Relaxed structures: amorphous SiO2/HfO2 with an oxide layer of 50% B and 50% Sn

Each slab has the added oxide between SiO2 below and HfO2 above. Learned potentials melted, quenched and relaxed it. DFT then relaxed only its middle, for up to 12 steps.

A slab (B4Hf24O110Si24Sn4), relaxed in r2SCAN:
166
Lattice="10.5 0 0 0 10.5 0 0 0 29" pbc="T T F"
O 8.186 3.61 5.241
O 2.804 2.815 5.26
O 5.684 2.677 5.407
O 4.209 0.537 5.471
O 9.304 6.249 5.497
O 7.726 0.898 5.625
O 0.268 4.088 5.581
O 0.856 7.983 5.682
Si 4.201 2.12 5.833
Si 7.235 2.443 5.916
Si 9.264 4.665 5.914
O 8.827 8.846 5.924
O 6.186 9.282 5.903
O 3.549 8.567 5.991
Si 1.425 3.113 6.151
Si 9.853 7.605 6.234
Si 4.667 9.713 6.291
Si 7.643 9.903 6.317
O 0.707 1.694 6.545
Si 2.077 8.446 6.666
O 1.689 9.894 7.271
O 4.124 2.274 7.439
O 7.365 2.613 7.538
O 1.978 3.761 7.537
O 8.797 4.752 7.469
Si 0.971 0.713 7.828
O 2.145 7.383 7.899
O 10.065 7.369 7.86
O 4.688 10.034 7.88
O 7.71 10.076 7.927
Si 2.926 2.761 8.406
Si 7.881 3.848 8.456
O 10.11 0.345 8.591
O 5.483 7.481 8.625
O 1.993 1.491 8.835
O 6.562 4.83 8.757
Si 0.854 7.152 8.863
Si 5.053 8.988 9.132
Si 8.68 10.471 9.121
O 0.621 5.596 9.341
Si 5.685 6.043 9.433
O 8.92 3.773 9.688
O 3.438 3.252 9.845
O 8.141 1.264 9.909
O 4.199 5.607 9.875
O 3.739 8.986 10.108
Si 9.878 4.997 10.215
O 0.823 8.065 10.21
O 8.71 9.256 10.178
O 6.175 9.469 10.216
O 8.965 6.297 10.572
O 6.378 6.373 10.839
Si 3.792 4.414 10.923
Si 7.445 9.259 11.201
Si 8.12 1.556 11.494
O 10.496 4.339 11.538
Si 7.76 6.478 11.645
Si 3.521 9.511 11.612
O 7.111 2.737 11.661
O 2.516 4.877 11.808
O 3.597 0.668 11.874
Si 0.801 8.16 11.853
O 4.883 4.07 12.031
O 7.574 0.087 12.159
O 7.63 8.01 12.191
O 2.237 8.822 12.244
O 9.515 1.604 12.323
Si 1.075 5.098 12.455
O 0.738 6.683 12.528
O 10.201 9.099 12.574
O 4.772 9.471 12.737
B 4.558 0.349 12.816
O 7.902 5.386 12.785
Sn 6.574 3.963 13.069
Hf 9.472 0.142 13.609
O 5.148 1.183 13.728
O 0.82 4.403 13.913
O 7.402 2.817 14.495
O 5.854 5.126 14.501
O 3.282 6.248 14.549
O 0.494 0.513 14.769
O 7.959 0.537 14.952
B 4.849 1.211 15.068
B 7.19 1.631 15.061
Si 4.41 5.168 15.076
O 3.653 3.721 15.174
O 3.635 0.857 15.517
Sn 1.746 3.945 15.495
O 5.907 1.556 15.92
O 2.004 8.763 15.861
Hf 1.884 0.194 16.053
Sn 2.833 7.099 16.269
O 1.308 2.421 16.635
O 4.532 5.794 16.631
O 1.441 5.598 16.686
O 9.281 0.666 17.955
O 6.848 3.673 17.986
O 9.013 6.789 17.963
O 3.64 7.797 18.013
O 6.712 0.114 18.123
O 1.496 0.229 18.078
O 4.244 0.225 18.179
Hf 5.661 1.891 18.25
O 4.29 3.579 18.154
O 9.809 3.763 18.191
Sn 0.235 1.913 18.317
Hf 5.613 5.252 18.322
Hf 0.058 5.677 18.318
O 6.327 7.189 18.27
Hf 5.549 9.028 18.59
O 0.909 7.578 18.783
O 1.86 5.354 19.442
Hf 8.225 0.262 19.549
Hf 2.901 0.347 19.622
O 1.811 2.22 19.588
Hf 8.241 3.672 19.612
Hf 8.015 7.102 19.619
B 0.576 8.652 19.575
Hf 3.091 3.751 19.714
Hf 2.805 7.245 19.728
O 7.059 1.966 19.783
O 7.04 5.337 19.887
O 7.149 8.962 19.905
O 4.334 5.581 19.996
O 9.808 8.969 19.994
O 4.342 1.949 20.11
O 9.598 1.998 20.149
O 9.593 5.527 20.149
O 4.304 8.966 20.163
O 1.735 9.121 20.176
O 3.209 0.258 21.777
O 8.46 0.251 21.778
O 3.205 3.746 21.774
O 8.456 3.754 21.777
O 3.211 7.252 21.773
O 8.459 7.251 21.778
O 0.486 0.251 21.975
O 5.738 0.252 21.968
O 5.734 3.75 21.971
O 0.484 3.752 21.973
O 0.486 7.25 21.967
O 5.737 7.252 21.974
Hf 4.619 2 22.261
Hf 9.872 2.001 22.261
Hf 4.623 5.501 22.257
Hf 9.87 5.501 22.262
Hf 4.624 9.003 22.259
Hf 9.872 9 22.262
Hf 1.958 0.251 23.363
Hf 7.207 0.251 23.361
Hf 1.957 3.75 23.36
Hf 7.205 3.75 23.361
Hf 1.958 7.249 23.356
Hf 7.209 7.25 23.364
O 3.251 2.002 23.737
O 8.499 2.003 23.732
O 3.252 5.5 23.727
O 8.502 5.503 23.736
O 3.252 9.003 23.729
O 8.502 9.001 23.734
O 0.809 2.002 23.789
O 6.058 2 23.787
O 0.811 5.503 23.786
O 6.06 5.501 23.786
O 0.811 8.998 23.787
O 6.061 9.004 23.789

A slab (B4Hf24O110Si24Sn4), relaxed in r2SCAN:
166
Lattice="10.5 0 0 0 10.5 0 0 0 29" pbc="T T F"
O 7.322 1.73 5.273
O 6.641 9.567 5.353
O 9.236 10.458 5.382
O 7.495 7.1 5.539
O 0.609 8.67 5.498
O 7.77 4.581 5.591
O 1.306 0.767 5.742
Si 7.697 0.242 5.825
O 10.034 6.24 5.804
O 4.83 7.526 5.941
O 2.22 6.694 5.998
Si 0.179 10.134 6.036
Si 6.352 8.117 6.085
O 3.028 2.708 6.212
Si 7.357 3.101 6.179
Si 8.454 5.959 6.181
O 4.219 4.967 6.301
Si 0.727 7.261 6.299
Si 3.73 6.478 6.565
O 5.844 3.1 6.797
Si 1.938 1.7 6.914
Si 4.263 3.494 6.968
O 8.655 2.882 7.108
O 7.672 0.173 7.459
O 0.671 2.4 7.714
O 6.643 8.289 7.668
O 0.143 10.117 7.666
O 8.443 6.073 7.814
O 0.541 7.594 7.899
O 2.887 0.908 8
O 3.634 6.554 8.163
Si 9.725 2.888 8.296
Si 7.491 9.409 8.468
O 3.903 3.24 8.56
Si 0.024 8.908 8.747
O 10.012 4.357 8.93
O 8.923 8.772 8.943
Si 8.544 5.134 9.127
O 7.576 3.828 9.426
O 5.041 1.037 9.507
Si 3.602 1.784 9.466
O 9.257 1.937 9.545
Si 3.894 6.941 9.707
O 6.851 9.784 9.879
O 5.504 7.05 9.968
O 0.802 9.198 10.086
O 3.251 8.366 10.178
O 2.667 0.596 10.366
O 8.039 6.073 10.364
Si 8.155 2.69 10.495
O 3.359 5.648 10.546
Si 6.056 0.478 10.604
Si 2.254 9.554 10.726
O 3.676 2.885 10.829
Si 6.502 6.229 10.946
O 7.041 1.683 11.032
O 5.739 4.8 11.234
Si 4.125 4.39 11.269
O 8.839 3.381 11.783
O 5.431 10.309 11.937
O 6.756 7.091 12.296
O 1.98 9.414 12.311
O 3.708 4.519 12.83
Sn 6.1 8.805 12.972
Sn 9.288 4.638 13.221
O 4.225 8.288 13.501
O 7.582 9.605 13.949
Sn 1.195 9.184 14.043
O 9.886 9.828 14.081
Si 4.131 4.505 14.367
O 5.626 3.975 14.63
B 8.724 9.367 14.661
O 8.683 3.303 14.827
O 1.095 7.416 14.904
Si 4.453 7.495 14.884
O 3.92 6.006 14.999
O 6.077 7.533 14.961
O 3.09 3.557 15.143
O 2.396 10.294 15.095
O 0.542 3.234 15.239
B 9.789 2.671 15.447
O 4.666 0.246 15.523
B 3.595 9.908 15.532
O 8.728 8.673 15.878
O 6.697 1.281 15.978
Hf 6.844 3.26 15.989
O 3.828 8.567 16.015
Si 1.835 3.746 16.12
O 9.592 5.984 16.138
O 9.573 1.633 16.228
Si 0.605 6.602 16.213
Hf 7.44 7.104 16.343
B 5.739 0.455 16.382
O 1.559 5.308 16.473
O 7.259 5.186 16.635
O 2.347 3.002 17.509
O 0.583 7.475 17.62
O 5.382 3.087 17.657
O 6.006 7.581 17.72
O 5.612 10.473 17.688
O 7.975 3.23 17.823
O 3.104 0.039 18.004
O 10.433 3.5 18.007
Hf 9.088 4.995 18.018
O 8.226 10.431 18.03
O 0.257 10.476 18.047
O 3.217 6.987 18.146
Hf 9.357 1.618 18.242
O 8.465 7.041 18.177
Sn 3.94 1.841 18.269
Hf 4.136 8.67 18.267
Hf 9.468 8.863 18.335
Hf 6.563 3.433 19.43
Hf 1.68 6.99 19.42
Hf 1.58 0.017 19.524
Hf 1.35 3.508 19.461
Hf 6.814 7.014 19.529
Hf 6.809 10.478 19.489
O 7.821 5.117 19.629
O 2.465 5.143 19.737
O 7.813 1.745 19.753
O 2.598 1.874 19.765
O 0.009 5.366 19.755
O 2.667 8.796 19.763
O 7.92 8.766 19.827
O 0.083 1.742 19.937
O 5.276 1.691 19.866
O 5.431 5.236 19.891
O 0.144 8.702 19.941
O 5.365 8.762 19.905
O 1.206 3.492 21.587
O 6.454 3.497 21.58
O 1.207 6.998 21.586
O 6.455 6.994 21.578
O 1.207 10.494 21.59
O 6.456 10.494 21.58
O 3.925 3.495 21.772
O 9.18 3.496 21.78
O 3.929 6.996 21.78
O 9.178 6.998 21.775
O 3.928 10.498 21.773
O 9.181 10.495 21.78
Hf 5.045 1.747 22.059
Hf 10.296 1.746 22.072
Hf 5.042 5.245 22.062
Hf 10.292 5.248 22.065
Hf 5.045 8.747 22.06
Hf 10.297 8.745 22.071
Hf 2.458 3.494 23.17
Hf 7.706 3.495 23.166
Hf 2.458 6.995 23.17
Hf 7.705 6.995 23.165
Hf 2.463 10.495 23.171
Hf 7.708 10.494 23.166
O 1.164 1.746 23.548
O 6.412 1.748 23.533
O 1.161 5.249 23.538
O 6.408 5.246 23.537
O 1.167 8.744 23.545
O 6.413 8.746 23.534
O 3.608 1.745 23.589
O 8.853 1.745 23.593
O 3.603 5.241 23.59
O 8.851 5.248 23.589
O 3.609 8.748 23.589
O 8.855 8.743 23.593

A slab (B4Hf24O110Si24Sn4), relaxed in r2SCAN:
166
Lattice="10.5 0 0 0 10.5 0 0 0 29" pbc="T T F"
O 9.89 1.242 5.213
O 2.17 0.05 5.254
O 4.675 0.869 5.279
O 7.197 1.579 5.456
O 4.207 8.718 5.616
O 5.341 3.475 5.735
Si 0.76 0.581 5.907
Si 3.661 10.243 5.884
Si 5.706 1.906 5.999
O 4.379 6.017 5.993
O 2.787 3.875 6.096
Si 8.631 1.666 6.207
Si 4.265 4.461 6.448
Si 4.683 7.5 6.606
O 0.191 9.733 6.613
O 1.183 1.843 6.832
O 8.65 3.185 6.796
O 0.354 4.46 6.764
O 6.298 7.531 6.868
Si 1.56 3.396 7.043
O 8.454 5.859 7.171
O 8.646 0.603 7.449
Si 9.352 4.511 7.4
O 3.704 10.429 7.509
O 5.608 1.663 7.616
Si 7.62 7.162 7.755
O 8.622 8.437 7.752
Si 9.533 9.768 7.756
O 3.813 7.754 7.962
O 4.452 4.374 8.073
Si 4.726 0.668 8.539
O 2.054 3.38 8.589
O 9.582 4.357 8.996
Si 3.181 4.459 9.108
O 6.814 7.173 9.145
O 2.562 5.946 9.168
O 10.266 9.895 9.199
O 5.616 9.824 9.267
Si 3.22 7.413 9.398
O 3.993 1.427 9.752
O 2.03 8.374 9.88
Si 5.954 8.328 9.97
O 1.454 1.117 10.261
O 7.441 3.541 10.449
Si 8.817 4.434 10.429
O 4.527 7.606 10.386
Si 0.164 0.18 10.56
O 3.719 4.275 10.589
O 8.326 5.886 10.91
O 9.222 0.755 11.029
Si 2.919 1.167 10.963
O 6.959 8.268 11.265
O 9.861 3.817 11.545
O 9.546 7.999 11.545
Sn 0.989 8.051 11.519
Si 8.154 7.261 11.768
O 3.51 10.433 11.822
Si 6.828 3.087 11.887
O 0.704 9.926 11.909
O 7.012 1.49 12.038
O 1.626 6.324 12.021
O 2.874 2.362 12.052
Si 3.783 3.685 12.068
O 5.333 3.357 12.27
Si 8.414 0.785 12.415
Si 9.337 3.431 13.028
O 7.75 3.804 13.032
O 5.559 9.392 13.132
O 2.966 8.434 13.245
Si 3.956 9.716 13.198
O 3.428 4.618 13.307
O 7.889 6.867 13.344
O 7.9 10.009 13.283
O 9.353 1.782 13.352
Sn 2.819 6.472 13.565
B 6.586 10.033 13.741
O 10.099 3.927 14.321
O 3.876 0.141 14.564
O 4.58 6.54 14.65
O 6.278 0.391 14.807
O 1.476 6.108 14.898
Si 8.101 7.271 14.902
B 5.064 5.41 14.956
O 9.482 8.112 15.041
B 4.949 0.495 15.322
O 5.65 4.411 15.45
O 6.891 8.217 15.471
Hf 10.023 2.564 15.785
Sn 10.276 9.723 15.805
O 8.889 0.716 15.92
B 1.739 5.482 16.03
O 8.002 6.029 16.001
O 0.892 1.016 16.071
O 1.414 8.694 16.248
O 1.266 4.178 16.302
O 8.116 2.981 16.411
O 5.019 0.998 16.56
Hf 7.038 1.204 16.971
Hf 7.007 4.585 17.058
O 2.437 6.045 17.105
Hf 6.519 8.053 17.403
O 4.818 8.942 17.507
O 10.438 2.751 17.841
O 5.781 6.126 17.785
O 7.377 9.864 17.808
O 5.985 2.934 17.872
O 10.245 9.714 17.874
O 0.194 6.189 17.997
Hf 1.428 7.901 18.035
Hf 1.233 0.957 18.112
Sn 1.5 4.375 18.275
O 2.59 2.389 18.402
O 2.326 9.945 18.683
O 8.25 4.596 18.8
O 8.121 7.793 18.882
O 8.072 1.281 18.964
Hf 4.472 2.808 19.231
O 3.016 7.611 19.235
O 3.155 4.598 19.316
Hf 4.451 6.183 19.35
Hf 4.182 9.507 19.269
Hf 8.89 9.76 19.268
Hf 9.178 2.83 19.406
Hf 9.338 6.304 19.383
O 5.032 0.894 19.726
O 0.039 1.02 19.802
O 0.069 8.009 19.817
O 0.181 4.404 19.862
O 5.506 4.457 19.929
O 5.495 7.964 19.869
O 4.199 2.706 21.47
O 9.45 2.7 21.465
O 4.191 6.215 21.474
O 9.443 6.21 21.466
O 4.189 9.713 21.471
O 9.44 9.71 21.464
O 1.477 2.708 21.658
O 6.726 2.708 21.658
O 1.47 6.21 21.665
O 6.718 6.211 21.667
O 1.468 9.711 21.665
O 6.717 9.709 21.666
Hf 0.355 0.96 21.95
Hf 0.361 4.455 21.949
Hf 5.605 0.96 21.953
Hf 5.609 4.457 21.954
Hf 0.354 7.96 21.951
Hf 5.603 7.961 21.959
Hf 8.194 2.705 23.049
Hf 2.942 2.708 23.052
Hf 2.941 6.21 23.055
Hf 8.193 6.208 23.051
Hf 2.938 9.711 23.055
Hf 8.191 9.708 23.051
O 4.233 0.96 23.427
O 9.483 0.955 23.424
O 4.237 4.459 23.423
O 9.488 4.454 23.417
O 4.232 7.965 23.431
O 9.484 7.96 23.421
O 1.791 0.963 23.48
O 7.043 0.961 23.479
O 1.797 4.457 23.478
O 7.049 4.456 23.479
O 1.791 7.96 23.478
O 7.044 7.959 23.481

A slab (B4Hf24O110Si24Sn4), relaxed in r2SCAN:
166
Lattice="10.5 0 0 0 10.5 0 0 0 29" pbc="T T F"
O 2.688 8.373 5.197
O 5.634 8.903 5.236
O 8.114 7.74 5.294
O 8.917 5.226 5.529
O 0.233 7.231 5.518
O 9.83 2.774 5.741
O 7.098 3.295 5.945
O 2.514 5.866 5.866
Si 4.132 8.754 5.898
O 1.936 1.716 6.017
Si 9.237 6.753 5.956
Si 1.753 7.309 6.044
Si 7.04 8.724 6.04
O 4.581 2.198 6.206
Si 8.638 3.799 6.242
O 4.945 4.82 6.187
O 7.721 10.191 6.26
O 3.812 10.216 6.506
O 10.269 0.332 6.613
Si 0.407 1.832 6.568
Si 5.612 3.394 6.61
Si 3.354 1.25 6.718
Si 3.883 5.871 6.762
O 4.424 7.41 6.786
Si 8.854 0.055 7.372
O 9.16 6.843 7.579
O 6.888 8.104 7.562
O 1.863 7.658 7.663
O 8.757 3.938 7.869
O 0.353 2.418 8.107
O 8.46 1.379 8.222
O 5.71 3.415 8.214
O 3.043 1.366 8.286
O 3.432 5.638 8.317
Si 8.254 7.881 8.434
O 9.001 9.326 8.417
Si 9.342 2.672 8.7
Si 2.546 6.866 8.941
Si 4.582 2.246 8.999
O 5.466 0.919 9.387
O 1.274 6.393 9.837
O 7.88 7.074 9.755
O 3.363 7.935 9.874
O 4.252 3.284 10.211
O 6.1 8.733 10.194
O 9.207 2.87 10.304
O 5.511 5.901 10.331
Si 5.688 10.286 10.55
Si 6.524 7.173 10.651
O 6.762 3.675 10.831
Si 5.304 4.365 10.909
O 4.186 10.113 11.203
Si 3.657 8.589 11.307
O 6.841 0.347 11.514
Si 8.204 3.403 11.475
Sn 1.077 6.741 11.74
O 9.687 7.325 11.891
O 2.881 5.937 11.986
O 8.837 4.747 12.12
O 7.153 6.8 12.127
O 4.804 7.795 12.13
O 2.218 8.607 12.188
O 4.838 4.374 12.479
Si 8.641 6.297 12.585
O 7.983 2.372 12.729
Si 7.556 0.785 12.901
O 8.976 0.034 13.115
Si 3.707 5.287 13.204
O 0.578 5.938 13.435
B 5.212 7.488 13.416
O 1.537 0.482 13.484
Si 2.126 9.488 13.678
O 4.564 6.455 14.04
O 6.176 8.269 14.013
O 6.524 0.485 14.104
O 2.659 4.504 14.197
O 3.633 9.392 14.243
O 8.528 6.202 14.267
Sn 10.325 0.046 14.512
O 0.896 8.828 14.545
Si 1.12 4.951 14.551
O 10.47 3.819 14.771
Hf 5.372 9.752 15.168
O 4.519 1.315 15.506
Hf 8.66 4.239 15.615
O 8.588 9.618 15.647
O 5.028 4.473 15.719
Hf 7.859 7.548 15.713
O 0.058 1.323 15.976
O 7.375 2.813 15.958
O 1.113 5.776 15.961
B 3.567 0.909 16.39
O 5.992 7.88 16.39
Hf 5.51 2.808 16.536
O 7.447 5.632 16.514
B 8.052 10.285 16.702
O 3.635 10.16 16.922
O 6.675 10.41 16.866
Sn 5.456 5.962 16.996
O 2.859 1.873 17.068
O 9.603 3.857 17.349
Hf 0.865 2.303 17.438
O 8.862 7.678 17.395
O 3.608 6.729 17.507
Hf 1.66 6.132 17.739
O 8.701 0.277 17.804
O 1.313 8.087 17.948
O 1.948 4.072 18.037
O 5.144 4.122 18.173
O 5.131 1.529 18.443
O 1.146 0.514 18.492
Hf 6.631 0.274 18.941
Hf 3.35 0.425 18.894
O 5.811 6.684 18.899
B 1.224 8.809 19.046
O 0.047 5.939 19.144
O 10.379 2.454 19.338
Hf 3.549 3.937 19.283
Hf 9.443 4.293 19.295
Sn 9.023 7.49 19.31
Hf 4.238 7.596 19.325
O 4.963 9.54 19.29
Hf 9.769 0.518 19.468
O 10.497 9.019 19.67
O 2.439 9.131 19.729
O 7.806 1.754 19.776
O 2.798 2.169 19.838
O 8.068 5.682 19.807
O 2.89 5.806 19.789
O 7.865 9.219 19.802
O 3.879 0.424 21.436
O 9.128 0.426 21.435
O 3.874 3.934 21.434
O 9.126 3.926 21.436
O 3.88 7.426 21.434
O 9.129 7.429 21.433
O 1.353 0.428 21.631
O 6.603 0.426 21.627
O 1.349 3.927 21.631
O 6.599 3.928 21.63
O 1.355 7.429 21.625
O 6.604 7.429 21.633
Hf 2.465 2.178 21.92
Hf 7.717 2.178 21.92
Hf 2.468 5.678 21.918
Hf 7.716 5.678 21.919
Hf 2.472 9.179 21.919
Hf 7.721 9.178 21.921
Hf 5.136 0.426 23.018
Hf 10.383 0.425 23.019
Hf 5.129 3.928 23.017
Hf 10.38 3.926 23.02
Hf 5.133 7.427 23.019
Hf 10.386 7.427 23.015
O 1.029 2.176 23.447
O 3.839 2.183 23.389
O 6.279 2.176 23.443
O 9.088 2.178 23.392
O 1.03 5.678 23.441
O 3.837 5.681 23.394
O 6.278 5.676 23.444
O 9.089 5.681 23.39
O 1.036 9.176 23.442
O 3.845 9.177 23.394
O 6.286 9.179 23.445
O 9.095 9.179 23.393

A slab (B4Hf24O110Si24Sn4), relaxed in r2SCAN:
166
Lattice="10.5 0 0 0 10.5 0 0 0 29" pbc="T T F"
O 8.064 9.692 5.17
O 6.904 7.275 5.411
O 8.141 2.042 5.611
O 1.685 6.778 5.681
O 9.667 7.594 5.685
O 1.143 9.414 5.674
O 4.306 6.373 5.807
Si 8.178 8.204 5.875
O 1.596 1.596 5.988
O 2.412 4.269 6.049
Si 8.206 0.493 6.164
Si 0.683 7.931 6.208
Si 2.838 5.842 6.334
O 10.346 3.455 6.363
Si 5.647 7.048 6.463
Si 0.858 0.258 6.556
Si 1.409 3.101 6.622
O 9.749 0.4 6.679
Si 8.802 3.103 6.687
O 8.108 4.556 6.862
O 5.395 8.51 7.192
O 6.993 0.261 7.259
O 7.948 8.412 7.495
O 6.148 6.028 7.611
O 0.767 7.976 7.839
O 2.857 6.079 7.928
Si 6.639 9.309 7.928
O 8.52 2.298 8.084
O 1.36 10.481 8.079
O 1.627 2.932 8.209
Si 7.375 5.182 8.18
O 8.327 6.365 8.867
Si 0.899 9.18 8.93
O 6.852 3.969 9.113
Si 8.035 2.896 9.519
O 1.034 5.362 9.515
Si 2.662 5.533 9.451
O 6.951 8.796 9.541
O 9.779 8.906 9.467
Si 8.496 7.852 9.597
Si 2.281 2.804 9.695
O 3.333 4.052 9.687
O 2.924 1.351 9.938
O 9.246 3.806 10.115
O 1.927 9.29 10.146
O 7.426 1.664 10.32
O 4.499 9.796 10.344
Si 0.165 4.467 10.584
O 3.301 6.511 10.571
Si 2.994 10.421 10.741
O 1.14 3.163 10.822
Si 5.824 9.057 10.945
O 8.427 7.378 11.131
O 5.524 7.57 11.438
O 10.422 5.572 11.732
O 6.704 10.057 11.807
Si 7.046 1.193 11.864
Si 4.258 6.595 11.918
O 2.617 0.156 12.271
O 5.658 1.909 12.255
O 4.703 5.116 12.337
Si 9.329 6.646 12.303
O 8.477 1.348 12.583
O 3.599 7.407 13.131
O 9.925 7.911 13.082
O 8.412 5.733 13.235
Sn 5.187 3.513 13.371
O 7.068 3.663 13.638
O 3.529 2.352 13.976
Sn 2.437 0.659 14.182
B 9.506 8.532 14.246
Si 8.18 4.56 14.349
Sn 9.175 1.212 14.404
O 9.844 9.831 14.413
O 0.747 1.583 14.597
Si 2.985 7.904 14.569
O 9.355 3.429 14.666
O 1.496 7.311 14.71
O 3.18 9.492 14.736
O 7.33 1.26 15.248
O 8.822 7.811 15.205
B 4.052 2.462 15.327
O 1.746 4.292 15.337
O 4.871 3.533 15.402
O 7.723 5.412 15.652
O 3.627 7.217 15.935
O 3.745 1.374 16.053
Hf 0.396 3.177 16.142
Si 7.702 7.008 16.07
O 6.271 7.707 16.059
Hf 1.851 6.035 16.223
B 7.763 1.619 16.5
O 9.226 1.604 16.585
O 10.329 4.535 17.401
O 6.97 1.977 17.558
O 8.304 7.025 17.592
Hf 4.952 8.027 17.607
O 1.232 2.151 17.705
O 3.002 5.369 17.718
O 0.872 6.84 17.741
O 3.591 9.624 17.679
O 6.067 9.754 17.822
Hf 4.701 0.793 17.982
O 8.814 9.766 17.968
O 5.755 6.103 18.075
O 0.811 9.696 18.091
O 4.093 2.753 18.236
Hf 10.085 0.88 18.44
Hf 9.932 8.119 18.382
Sn 4.643 4.58 18.572
B 9.944 4.246 18.796
O 9.406 2.871 18.864
O 3.344 7.661 19.204
O 8.881 5.054 19.325
Hf 2.271 2.595 19.448
Hf 2.014 6.143 19.432
Hf 7.401 6.324 19.426
Hf 2.325 9.481 19.358
Hf 7.351 9.689 19.436
O 3.334 0.789 19.516
Hf 7.525 2.535 19.524
O 0.693 4.344 19.692
O 6.039 0.985 19.808
O 6.245 4.281 19.832
O 6.04 8.017 19.772
O 8.583 0.83 19.871
O 8.604 7.983 19.886
O 0.878 1.02 19.991
O 3.255 4.476 20.018
O 0.832 7.896 19.968
O 1.948 2.674 21.561
O 7.203 2.671 21.569
O 1.952 6.169 21.561
O 7.203 6.164 21.565
O 1.948 9.667 21.56
O 7.197 9.673 21.567
O 4.673 2.67 21.754
O 9.924 2.674 21.765
O 4.676 6.17 21.762
O 9.924 6.173 21.757
O 4.672 9.673 21.762
O 9.918 9.67 21.752
Hf 0.533 0.92 22.041
Hf 0.539 4.424 22.046
Hf 5.79 4.419 22.049
Hf 0.537 7.924 22.042
Hf 5.786 7.921 22.049
Hf 5.788 0.922 22.052
Hf 3.2 2.669 23.145
Hf 3.2 6.169 23.148
Hf 3.197 9.67 23.147
Hf 8.451 9.669 23.149
Hf 8.451 2.671 23.155
Hf 8.453 6.17 23.15
O 1.901 0.92 23.513
O 7.154 0.924 23.528
O 1.902 4.425 23.523
O 7.154 4.42 23.527
O 1.905 7.922 23.517
O 7.157 7.92 23.519
O 4.342 0.924 23.573
O 9.596 0.916 23.569
O 4.344 4.416 23.568
O 9.598 4.425 23.573
O 4.346 7.919 23.573
O 9.599 7.923 23.57
